Relaxed point defects in WTeGaLiO8 (P2)

Each is one defect in a periodic cell, named by the atoms that it adds and removes. Nearby atoms may have rearranged, and its site needn't be the most stable one. Unless it was free, the lattice is the bulk crystal's, which may come from another functional.

One O vacancy (Ga8Li8O63Te8W8), relaxed in r2SCAN:
95
Lattice="9.1821 -5.6726 -0.0721 -18.3642 0 0.1442 0.2475 5.6726 -9.7735" pbc="T T T"
W 4.815 0.979 -9.803
W -4.354 1.014 -9.723
W 0.265 0.972 -9.749
O 1.448 2.116 -9.08
O -12.355 2.072 -8.971
O -7.765 2.114 -8.968
O -3.163 2.109 -9.012
O -3.325 4.91 -8.854
O -7.87 4.965 -8.95
O -17.054 4.953 -8.759
O -12.49 4.968 -8.783
O 3.822 0.46 -8.264
O -0.678 0.408 -8.216
O -9.941 0.48 -8.195
O -5.349 0.48 -8.2
O -0.978 3.443 -8.151
O -10.254 3.432 -8.148
O -5.666 3.432 -8.073
O -14.748 3.433 -8.049
Te 4.73 -1.056 -7.362
Te 0.229 -1.181 -7.341
Te -9.001 -1.015 -7.278
Te -4.417 -1.038 -7.289
Li -6.577 1.71 -7.346
Li -11.315 1.947 -7.279
Li -2.075 1.864 -7.312
Li 2.444 1.898 -7.333
O -3.283 3.432 -6.457
O -8.075 0.531 -6.384
O -3.507 0.493 -6.384
O 1.13 0.581 -6.407
O -12.449 3.44 -6.376
O -17.03 3.472 -6.361
O -12.711 0.457 -6.298
O 3.576 -0.764 -5.796
O -0.973 -0.656 -5.75
O -10.122 -0.675 -5.712
O -5.546 -0.718 -5.73
O -10.245 2.148 -5.578
O -1.092 2.151 -5.605
O -14.861 2.094 -5.462
O -5.7 2.131 -5.546
Ga 7.022 -1.958 -4.964
W 0.123 1.02 -4.954
Ga -2.156 -1.884 -4.879
W -9.075 1.036 -4.851
W -4.485 1.01 -4.85
Ga -6.788 -1.971 -4.82
W -13.649 1.013 -4.762
Ga 2.567 -1.953 -4.693
O -7.853 2.201 -4.254
O -3.278 2.092 -4.152
O -12.441 2.101 -4.083
O 1.214 -0.751 -4.043
O -7.999 -0.681 -3.956
O -3.422 -0.706 -3.971
O -17.064 2.124 -4.035
O -12.6 -0.731 -3.9
O -0.832 0.48 -3.353
O -1.09 -2.236 -3.288
O -10.039 0.535 -3.317
O -5.471 0.485 -3.321
O 3.578 -2.291 -3.19
O -10.286 -2.195 -3.221
O -5.682 -2.24 -3.238
O -14.639 0.46 -3.231
Li 6.978 -3.786 -2.521
Te 0.062 -1.017 -2.466
Li -6.866 -3.766 -2.402
Li 2.322 -3.832 -2.418
Li -2.202 -3.734 -2.418
Te -9.122 -1.005 -2.391
Te -4.533 -1.034 -2.407
Te -13.668 -1.005 -2.294
O -7.984 -2.237 -1.582
O -3.376 -2.24 -1.581
O 1.223 -2.227 -1.647
O -12.535 -2.232 -1.49
O -8.207 0.514 -1.501
O -3.616 0.475 -1.493
O -17.362 0.484 -1.385
O -12.77 0.51 -1.406
O -10.258 -0.707 -0.85
O -5.663 -0.74 -0.855
O -1.052 -0.737 -0.888
O -14.821 -0.719 -0.759
O -10.39 -3.592 -0.663
O -1.22 -3.604 -0.656
O 3.367 -3.59 -0.723
O -5.816 -3.569 -0.644
Ga -6.918 -1.954 0.02
Ga -2.285 -1.975 0.014
Ga 2.286 -1.974 -0.026
W -9.19 -4.665 0.054
Ga -11.484 -1.934 0.072
